Relaxed structures from a DFT study of Ga on Ag's site in Ag (Fm-3m)

They can include metastable forms and reference structures, such as a clean host or a free molecule. Learned potentials proposed many of the starting structures, and made any amorphous part.

A periodic cell (Ag215Ga), relaxed in r2SCAN:
216
Lattice="0 12.314 12.314 12.314 0 12.314 12.314 12.314 0" pbc="T T T"
Ga 0 0 0
Ag 2.042 2.042 0
Ag 4.101 4.101 0
Ag 6.157 6.157 0
Ag 8.213 8.213 0
Ag 10.272 10.272 0
Ag 2.042 0 2.042
Ag 0 2.042 2.042
Ag 12.314 10.272 2.042
Ag 10.272 12.314 2.042
Ag 4.102 2.051 2.051
Ag 2.051 4.102 2.051
Ag 6.156 4.105 2.053
Ag 4.105 6.156 2.053
Ag 8.209 6.158 2.053
Ag 6.158 8.209 2.053
Ag 10.263 8.212 2.051
Ag 8.212 10.263 2.051
Ag 4.101 0 4.101
Ag 2.051 2.051 4.102
Ag 6.156 2.053 4.105
Ag 0 4.101 4.101
Ag 4.105 4.105 4.105
Ag 8.209 4.105 4.105
Ag 2.053 6.156 4.105
Ag 6.157 6.157 4.105
Ag 10.261 6.158 4.105
Ag 4.105 8.209 4.105
Ag 8.209 8.209 4.105
Ag 12.314 8.213 4.101
Ag 6.158 10.261 4.105
Ag 10.263 10.263 4.102
Ag 14.365 10.263 4.102
Ag 8.213 12.314 4.101
Ag 12.314 12.314 4.118
Ag 10.263 14.365 4.102
Ag 6.157 0 6.157
Ag 4.105 2.053 6.156
Ag 8.209 2.053 6.158
Ag 2.053 4.105 6.156
Ag 6.157 4.105 6.157
Ag 10.261 4.105 6.158
Ag 0 6.157 6.157
Ag 4.105 6.157 6.157
Ag 8.209 6.157 6.157
Ag 12.314 6.157 6.157
Ag 2.053 8.209 6.158
Ag 6.157 8.209 6.157
Ag 10.261 8.209 6.156
Ag 14.367 8.209 6.156
Ag 4.105 10.261 6.158
Ag 8.209 10.261 6.156
Ag 12.314 10.259 6.159
Ag 16.419 10.261 6.156
Ag 6.157 12.314 6.157
Ag 10.259 12.314 6.159
Ag 14.369 12.314 6.159
Ag 8.209 14.367 6.156
Ag 12.314 14.369 6.159
Ag 10.261 16.419 6.156
Ag 8.213 0 8.213
Ag 6.158 2.053 8.209
Ag 10.263 2.051 8.212
Ag 4.105 4.105 8.209
Ag 8.209 4.105 8.209
Ag 12.314 4.101 8.213
Ag 2.053 6.158 8.209
Ag 6.157 6.157 8.209
Ag 10.261 6.156 8.209
Ag 14.367 6.156 8.209
Ag 0 8.213 8.213
Ag 4.105 8.209 8.209
Ag 8.209 8.209 8.209
Ag 12.314 8.209 8.209
Ag 16.419 8.209 8.209
Ag 2.051 10.263 8.212
Ag 6.156 10.261 8.209
Ag 10.261 10.261 8.21
Ag 14.367 10.261 8.21
Ag 18.472 10.261 8.209
Ag 4.101 12.314 8.213
Ag 8.209 12.314 8.209
Ag 12.314 12.314 8.21
Ag 16.419 12.314 8.209
Ag 6.156 14.367 8.209
Ag 10.261 14.367 8.21
Ag 14.367 14.367 8.21
Ag 8.209 16.419 8.209
Ag 12.314 16.419 8.209
Ag 10.261 18.472 8.209
Ag 10.272 0 10.272
Ag 12.314 2.042 10.272
Ag 8.212 2.051 10.263
Ag 6.158 4.105 10.261
Ag 10.263 4.102 10.263
Ag 14.365 4.102 10.263
Ag 4.105 6.158 10.261
Ag 8.209 6.156 10.261
Ag 12.314 6.159 10.259
Ag 16.419 6.156 10.261
Ag 2.051 8.212 10.263
Ag 6.156 8.209 10.261
Ag 10.261 8.21 10.261
Ag 14.367 8.21 10.261
Ag 18.472 8.209 10.261
Ag 0 10.272 10.272
Ag 4.102 10.263 10.263
Ag 8.21 10.261 10.261
Ag 12.314 10.262 10.262
Ag 16.418 10.261 10.261
Ag 20.526 10.263 10.263
Ag 2.042 12.314 10.272
Ag 6.159 12.314 10.259
Ag 10.262 12.314 10.262
Ag 14.366 12.314 10.262
Ag 18.469 12.314 10.259
Ag 4.102 14.365 10.263
Ag 8.21 14.367 10.261
Ag 12.314 14.366 10.262
Ag 16.418 14.367 10.261
Ag 6.156 16.419 10.261
Ag 10.261 16.418 10.261
Ag 14.367 16.418 10.261
Ag 8.209 18.472 10.261
Ag 12.314 18.469 10.259
Ag 10.263 20.526 10.263
Ag 10.272 2.042 12.314
Ag 8.213 4.101 12.314
Ag 12.314 4.118 12.314
Ag 6.157 6.157 12.314
Ag 10.259 6.159 12.314
Ag 14.369 6.159 12.314
Ag 4.101 8.213 12.314
Ag 8.209 8.209 12.314
Ag 12.314 8.21 12.314
Ag 16.419 8.209 12.314
Ag 2.042 10.272 12.314
Ag 6.159 10.259 12.314
Ag 10.262 10.262 12.314
Ag 14.366 10.262 12.314
Ag 18.469 10.259 12.314
Ag 4.118 12.314 12.314
Ag 8.21 12.314 12.314
Ag 12.314 12.314 12.314
Ag 16.418 12.314 12.314
Ag 20.51 12.314 12.314
Ag 6.159 14.369 12.314
Ag 10.262 14.366 12.314
Ag 14.366 14.366 12.314
Ag 18.469 14.369 12.314
Ag 8.209 16.419 12.314
Ag 12.314 16.418 12.314
Ag 16.419 16.419 12.314
Ag 10.259 18.469 12.314
Ag 14.369 18.469 12.314
Ag 12.314 20.51 12.314
Ag 10.263 4.102 14.365
Ag 8.209 6.156 14.367
Ag 12.314 6.159 14.369
Ag 6.156 8.209 14.367
Ag 10.261 8.21 14.367
Ag 14.367 8.21 14.367
Ag 4.102 10.263 14.365
Ag 8.21 10.261 14.367
Ag 12.314 10.262 14.366
Ag 16.418 10.261 14.367
Ag 6.159 12.314 14.369
Ag 10.262 12.314 14.366
Ag 14.366 12.314 14.366
Ag 18.469 12.314 14.369
Ag 8.21 14.367 14.367
Ag 12.314 14.366 14.366
Ag 16.418 14.367 14.367
Ag 20.526 14.365 14.365
Ag 10.261 16.418 14.367
Ag 14.367 16.418 14.367
Ag 18.472 16.419 14.367
Ag 12.314 18.469 14.369
Ag 16.419 18.472 14.367
Ag 14.365 20.526 14.365
Ag 10.261 6.156 16.419
Ag 8.209 8.209 16.419
Ag 12.314 8.209 16.419
Ag 6.156 10.261 16.419
Ag 10.261 10.261 16.418
Ag 14.367 10.261 16.418
Ag 8.209 12.314 16.419
Ag 12.314 12.314 16.418
Ag 16.419 12.314 16.419
Ag 10.261 14.367 16.418
Ag 14.367 14.367 16.418
Ag 18.472 14.367 16.419
Ag 12.314 16.419 16.419
Ag 16.419 16.419 16.419
Ag 20.523 16.419 16.419
Ag 14.367 18.472 16.419
Ag 18.471 18.471 16.419
Ag 16.419 20.523 16.419
Ag 10.261 8.209 18.472
Ag 8.209 10.261 18.472
Ag 12.314 10.259 18.469
Ag 10.259 12.314 18.469
Ag 14.369 12.314 18.469
Ag 12.314 14.369 18.469
Ag 16.419 14.367 18.472
Ag 14.367 16.419 18.472
Ag 18.471 16.419 18.471
Ag 16.419 18.471 18.471
Ag 20.523 18.471 18.471
Ag 18.471 20.523 18.471
Ag 10.263 10.263 20.526
Ag 12.314 12.314 20.51
Ag 14.365 14.365 20.526
Ag 16.419 16.419 20.523
Ag 18.471 18.471 20.523
Ag 20.523 20.523 20.523
